Relaxed surfaces of Ni3Si (Pm-3m)

Miller indices refer to the conventional cell with roughly a = 3.5 Å. A slab's termination, or an adsorbate's site, needn't be the most stable one. Unless it was free, the lattice is the bulk crystal's, which may come from another functional.

A (111) slab (15 Ni and 5 Si atoms), relaxed in RPBE:
20
Lattice="4.997 0 0 2.4985 4.3276 0 0 0 22.1401" pbc="T T F"
Si 0 0 7.024
Ni 3.76 2.171 7.008
Ni 6.234 2.171 7.008
Ni 4.997 4.314 7.008
Ni 1.252 0.723 9.034
Ni 3.745 0.723 9.034
Ni 2.499 2.882 9.034
Si 4.997 2.885 9.014
Si 2.499 1.443 11.07
Ni 4.997 1.443 11.07
Ni 3.748 3.606 11.07
Ni 6.246 3.606 11.07
Si 0 0 13.126
Ni 2.499 0.003 13.106
Ni 1.252 2.162 13.106
Ni 3.745 2.162 13.106
Ni 1.237 0.714 15.132
Ni 3.76 0.714 15.132
Ni 2.499 2.899 15.132
Si 4.997 2.885 15.117

A (111) slab with H added as an adsorbate (1 H, 45 Ni and 15 Si atoms), relaxed in RPBE with the first 36 atoms held:
61
Lattice="7.4956 4.3276 0 0 8.6551 0 0 0 22.1401" pbc="T T F"
Si 0 0 5.774
Ni 1.237 2.171 5.758
Ni 3.76 2.171 5.758
Ni 0 4.314 5.758
Si 2.499 4.328 5.774
Ni 4.997 4.314 5.758
Ni 1.261 6.498 5.758
Ni 3.736 6.498 5.758
Ni 6.258 6.498 5.758
Ni 2.499 8.641 5.758
Si 4.997 8.655 5.774
Ni 6.234 10.826 5.758
Ni 1.252 0.723 7.784
Si 0 2.885 7.764
Ni 2.499 2.882 7.784
Si 4.997 2.885 7.764
Ni 1.247 5.05 7.784
Ni 3.75 5.05 7.784
Ni 6.244 5.05 7.784
Ni 0 7.21 7.784
Si 2.499 7.213 7.764
Ni 4.997 7.21 7.784
Ni 3.745 9.378 7.784
Ni 6.249 9.378 7.784
Ni 0 1.443 9.82
Si 2.499 1.443 9.82
Ni 1.249 3.606 9.82
Ni 3.748 3.606 9.82
Ni 6.246 3.606 9.82
Si 0 5.77 9.82
Ni 2.499 5.77 9.82
Si 4.997 5.77 9.82
Ni 1.249 7.934 9.82
Ni 3.748 7.934 9.82
Ni 6.246 7.934 9.82
Ni 4.997 10.098 9.82
Ni 3.742 2.16 11.847
Ni 0 4.335 11.847
Ni 3.754 6.488 11.847
Si 0 0 11.894
Ni 1.248 2.155 11.865
Si 2.499 4.328 11.864
Ni 5.005 4.331 11.865
Ni 1.242 6.497 11.865
Ni 6.247 6.483 11.865
Ni 2.491 8.659 11.865
Si 4.997 8.655 11.864
Ni 6.253 10.824 11.865
Si 0 2.9 13.85
Si 4.984 2.878 13.85
Si 2.511 7.205 13.85
Ni 1.229 0.71 13.936
Ni 2.504 2.899 13.873
Ni 1.259 5.037 13.873
Ni 3.733 5.046 13.873
Ni 6.266 5.037 13.936
Ni 0 7.236 13.936
Ni 4.992 7.227 13.873
Ni 3.763 9.374 13.873
Ni 6.237 9.365 13.873
H 0 0 14.911

A (111) slab with H added as an adsorbate (1 H, 45 Ni and 15 Si atoms), relaxed in RPBE with the first 36 atoms held:
61
Lattice="7.4956 4.3276 0 0 8.6551 0 0 0 22.1401" pbc="T T F"
Si 0 0 5.774
Ni 1.237 2.171 5.758
Ni 3.76 2.171 5.758
Ni 0 4.314 5.758
Si 2.499 4.328 5.774
Ni 4.997 4.314 5.758
Ni 1.261 6.498 5.758
Ni 3.736 6.498 5.758
Ni 6.258 6.498 5.758
Ni 2.499 8.641 5.758
Si 4.997 8.655 5.774
Ni 6.234 10.826 5.758
Ni 1.252 0.723 7.784
Si 0 2.885 7.764
Ni 2.499 2.882 7.784
Si 4.997 2.885 7.764
Ni 1.247 5.05 7.784
Ni 3.75 5.05 7.784
Ni 6.244 5.05 7.784
Ni 0 7.21 7.784
Si 2.499 7.213 7.764
Ni 4.997 7.21 7.784
Ni 3.745 9.378 7.784
Ni 6.249 9.378 7.784
Ni 0 1.443 9.82
Si 2.499 1.443 9.82
Ni 1.249 3.606 9.82
Ni 3.748 3.606 9.82
Ni 6.246 3.606 9.82
Si 0 5.77 9.82
Ni 2.499 5.77 9.82
Si 4.997 5.77 9.82
Ni 1.249 7.934 9.82
Ni 3.748 7.934 9.82
Ni 6.246 7.934 9.82
Ni 4.997 10.098 9.82
Ni 1.251 2.16 11.849
Ni 3.743 2.165 11.849
Ni 4.994 4.331 11.849
Ni 3.752 6.492 11.849
Ni 6.245 6.487 11.849
Ni 2.501 8.658 11.849
Ni 0 4.331 11.871
Si 2.493 4.331 11.88
Ni 1.247 6.49 11.871
Si 0 8.649 11.88
Si 5.002 8.658 11.88
Ni 6.249 10.817 11.871
Si 0 2.86 13.865
Ni 2.489 2.902 13.867
Si 4.975 2.898 13.865
Ni 3.728 5.049 13.867
Ni 6.256 5.032 13.867
Si 2.521 7.225 13.865
Ni 5.007 7.229 13.867
Ni 1.24 9.359 13.867
Ni 3.767 9.377 13.867
Ni 1.271 5.036 13.96
Ni 0 7.238 13.96
Ni 6.225 9.364 13.96
H 0 5.77 14.771

A (111) slab with OH added as an adsorbate (1 H, 45 Ni, 1 O and 15 Si atoms), relaxed in RPBE with the first 36 atoms held:
62
Lattice="7.4956 4.3276 0 0 8.6551 0 0 0 22.1401" pbc="T T F"
Si 0 0 5.774
Ni 1.237 2.171 5.758
Ni 3.76 2.171 5.758
Ni 0 4.314 5.758
Si 2.499 4.328 5.774
Ni 4.997 4.314 5.758
Ni 1.261 6.498 5.758
Ni 3.736 6.498 5.758
Ni 6.258 6.498 5.758
Ni 2.499 8.641 5.758
Si 4.997 8.655 5.774
Ni 6.234 10.826 5.758
Ni 1.252 0.723 7.784
Si 0 2.885 7.764
Ni 2.499 2.882 7.784
Si 4.997 2.885 7.764
Ni 1.247 5.05 7.784
Ni 3.75 5.05 7.784
Ni 6.244 5.05 7.784
Ni 0 7.21 7.784
Si 2.499 7.213 7.764
Ni 4.997 7.21 7.784
Ni 3.745 9.378 7.784
Ni 6.249 9.378 7.784
Ni 0 1.443 9.82
Si 2.499 1.443 9.82
Ni 1.249 3.606 9.82
Ni 3.748 3.606 9.82
Ni 6.246 3.606 9.82
Si 0 5.77 9.82
Ni 2.499 5.77 9.82
Si 4.997 5.77 9.82
Ni 1.249 7.934 9.82
Ni 3.748 7.934 9.82
Ni 6.246 7.934 9.82
Ni 4.997 10.098 9.82
Ni 0.002 4.346 11.845
Ni 4.983 4.33 11.836
Ni 3.757 6.486 11.826
Ni 6.237 6.502 11.836
Ni 3.733 10.808 11.845
Ni 1.229 2.137 11.892
Si 2.489 4.322 11.868
Ni 1.233 6.512 11.881
Si 0.011 8.649 11.895
Ni 2.472 8.659 11.881
Si 4.997 8.666 11.868
Ni 6.259 10.85 11.892
Si 4.968 2.87 13.844
Ni 6.227 5.06 13.821
Si 2.598 7.155 13.796
Si 7.494 7.246 13.844
Ni 2.501 2.896 13.881
Ni 1.267 5.048 13.875
Ni 3.743 5.025 13.865
Ni 5.015 7.229 13.865
Ni 3.758 9.361 13.875
Ni 6.238 9.368 13.881
Ni 1.202 0.74 14.014
Ni 7.456 11.572 14.014
O 0.546 8.34 15.56
H 7.323 4.428 16.07

A (111) slab with OH added as an adsorbate (1 H, 45 Ni, 1 O and 15 Si atoms), relaxed in RPBE with the first 36 atoms held:
62
Lattice="7.4956 4.3276 0 0 8.6551 0 0 0 22.1401" pbc="T T F"
Si 0 0 5.774
Ni 1.237 2.171 5.758
Ni 3.76 2.171 5.758
Ni 0 4.314 5.758
Si 2.499 4.328 5.774
Ni 4.997 4.314 5.758
Ni 1.261 6.498 5.758
Ni 3.736 6.498 5.758
Ni 6.258 6.498 5.758
Ni 2.499 8.641 5.758
Si 4.997 8.655 5.774
Ni 6.234 10.826 5.758
Ni 1.252 0.723 7.784
Si 0 2.885 7.764
Ni 2.499 2.882 7.784
Si 4.997 2.885 7.764
Ni 1.247 5.05 7.784
Ni 3.75 5.05 7.784
Ni 6.244 5.05 7.784
Ni 0 7.21 7.784
Si 2.499 7.213 7.764
Ni 4.997 7.21 7.784
Ni 3.745 9.378 7.784
Ni 6.249 9.378 7.784
Ni 0 1.443 9.82
Si 2.499 1.443 9.82
Ni 1.249 3.606 9.82
Ni 3.748 3.606 9.82
Ni 6.246 3.606 9.82
Si 0 5.77 9.82
Ni 2.499 5.77 9.82
Si 4.997 5.77 9.82
Ni 1.249 7.934 9.82
Ni 3.748 7.934 9.82
Ni 6.246 7.934 9.82
Ni 4.997 10.098 9.82
Ni 3.772 6.499 11.836
Ni 7.476 8.672 11.836
Ni 3.742 10.794 11.836
Si 0 0 11.878
Ni 1.252 2.163 11.867
Si 2.499 4.328 11.864
Ni 4.996 4.331 11.867
Ni 1.247 6.489 11.867
Ni 6.265 6.458 11.878
Ni 2.461 8.656 11.878
Si 4.997 8.655 11.874
Ni 6.266 10.851 11.878
Si 4.928 2.845 13.823
Si 0 2.965 13.823
Si 2.568 7.173 13.823
Ni 1.205 0.792 13.95
Ni 2.517 2.905 13.87
Ni 1.258 5.022 13.87
Ni 6.207 4.975 13.95
Ni 3.721 5.055 13.87
Ni 0.083 7.215 13.95
Ni 5.037 7.223 13.878
Ni 3.736 9.337 13.878
Ni 6.218 9.406 13.878
O 0 0 15.362
H 0 0 16.33

A (111) slab with OH added as an adsorbate (1 H, 45 Ni, 1 O and 15 Si atoms), relaxed in RPBE with the first 36 atoms held:
62
Lattice="7.4956 4.3276 0 0 8.6551 0 0 0 22.1401" pbc="T T F"
Si 0 0 5.774
Ni 1.237 2.171 5.758
Ni 3.76 2.171 5.758
Ni 0 4.314 5.758
Si 2.499 4.328 5.774
Ni 4.997 4.314 5.758
Ni 1.261 6.498 5.758
Ni 3.736 6.498 5.758
Ni 6.258 6.498 5.758
Ni 2.499 8.641 5.758
Si 4.997 8.655 5.774
Ni 6.234 10.826 5.758
Ni 1.252 0.723 7.784
Si 0 2.885 7.764
Ni 2.499 2.882 7.784
Si 4.997 2.885 7.764
Ni 1.247 5.05 7.784
Ni 3.75 5.05 7.784
Ni 6.244 5.05 7.784
Ni 0 7.21 7.784
Si 2.499 7.213 7.764
Ni 4.997 7.21 7.784
Ni 3.745 9.378 7.784
Ni 6.249 9.378 7.784
Ni 0 1.443 9.82
Si 2.499 1.443 9.82
Ni 1.249 3.606 9.82
Ni 3.748 3.606 9.82
Ni 6.246 3.606 9.82
Si 0 5.77 9.82
Ni 2.499 5.77 9.82
Si 4.997 5.77 9.82
Ni 1.249 7.934 9.82
Ni 3.748 7.934 9.82
Ni 6.246 7.934 9.82
Ni 4.997 10.098 9.82
Ni 6.215 6.474 11.816
Ni 2.5 8.673 11.832
Ni 6.263 10.812 11.832
Si 0.001 0.002 11.858
Ni 1.229 2.184 11.915
Ni 3.741 2.177 11.866
Ni 0.008 4.3 11.915
Si 2.49 4.323 11.882
Ni 4.994 4.322 11.854
Ni 1.258 6.479 11.866
Ni 3.742 6.491 11.854
Si 4.999 8.655 11.858
Ni 2.635 2.879 13.909
Ni 3.789 5.073 13.873
Ni 6.279 5.055 13.872
Ni 1.312 5.17 13.909
Si 2.522 7.239 13.857
Ni 5.018 7.238 13.872
Si 7.392 7.153 13.922
Ni 1.247 9.332 13.851
Ni 3.759 9.333 13.869
Ni 6.207 9.397 13.851
Si 5.031 11.547 13.857
Ni 7.463 11.572 13.869
O 1.071 3.503 15.197
H 0.952 3.435 16.162

A (111) slab with OH added as an adsorbate (1 H, 45 Ni, 1 O and 15 Si atoms), relaxed in RPBE with the first 36 atoms held:
62
Lattice="7.4956 4.3276 0 0 8.6551 0 0 0 22.1401" pbc="T T F"
Si 0 0 5.774
Ni 1.237 2.171 5.758
Ni 3.76 2.171 5.758
Ni 0 4.314 5.758
Si 2.499 4.328 5.774
Ni 4.997 4.314 5.758
Ni 1.261 6.498 5.758
Ni 3.736 6.498 5.758
Ni 6.258 6.498 5.758
Ni 2.499 8.641 5.758
Si 4.997 8.655 5.774
Ni 6.234 10.826 5.758
Ni 1.252 0.723 7.784
Si 0 2.885 7.764
Ni 2.499 2.882 7.784
Si 4.997 2.885 7.764
Ni 1.247 5.05 7.784
Ni 3.75 5.05 7.784
Ni 6.244 5.05 7.784
Ni 0 7.21 7.784
Si 2.499 7.213 7.764
Ni 4.997 7.21 7.784
Ni 3.745 9.378 7.784
Ni 6.249 9.378 7.784
Ni 0 1.443 9.82
Si 2.499 1.443 9.82
Ni 1.249 3.606 9.82
Ni 3.748 3.606 9.82
Ni 6.246 3.606 9.82
Si 0 5.77 9.82
Ni 2.499 5.77 9.82
Si 4.997 5.77 9.82
Ni 1.249 7.934 9.82
Ni 3.748 7.934 9.82
Ni 6.246 7.934 9.82
Ni 4.997 10.098 9.82
Ni 1.246 2.151 11.849
Ni 3.757 6.501 11.849
Ni 0.013 4.328 11.853
Si 2.511 4.32 11.87
Ni 4.999 4.325 11.857
Si 7.483 4.321 11.866
Ni 1.256 6.478 11.853
Ni 6.242 6.5 11.852
Ni 2.487 8.654 11.853
Si 4.995 8.669 11.866
Ni 3.751 10.817 11.858
Ni 6.246 10.82 11.853
Ni 1.237 0.717 13.876
Si 0.003 2.891 13.857
Ni 2.502 2.905 13.86
Ni 1.256 5.043 13.889
Ni 3.731 5.035 13.858
Ni 6.254 5.042 13.863
Si 2.495 7.205 13.858
Ni 4.997 7.224 13.876
Ni 3.755 9.37 13.864
Ni 6.223 9.384 13.854
Ni 7.482 11.556 13.855
Si 4.976 2.893 14.358
O 5.074 11.499 16.063
H 4.352 3.297 16.53
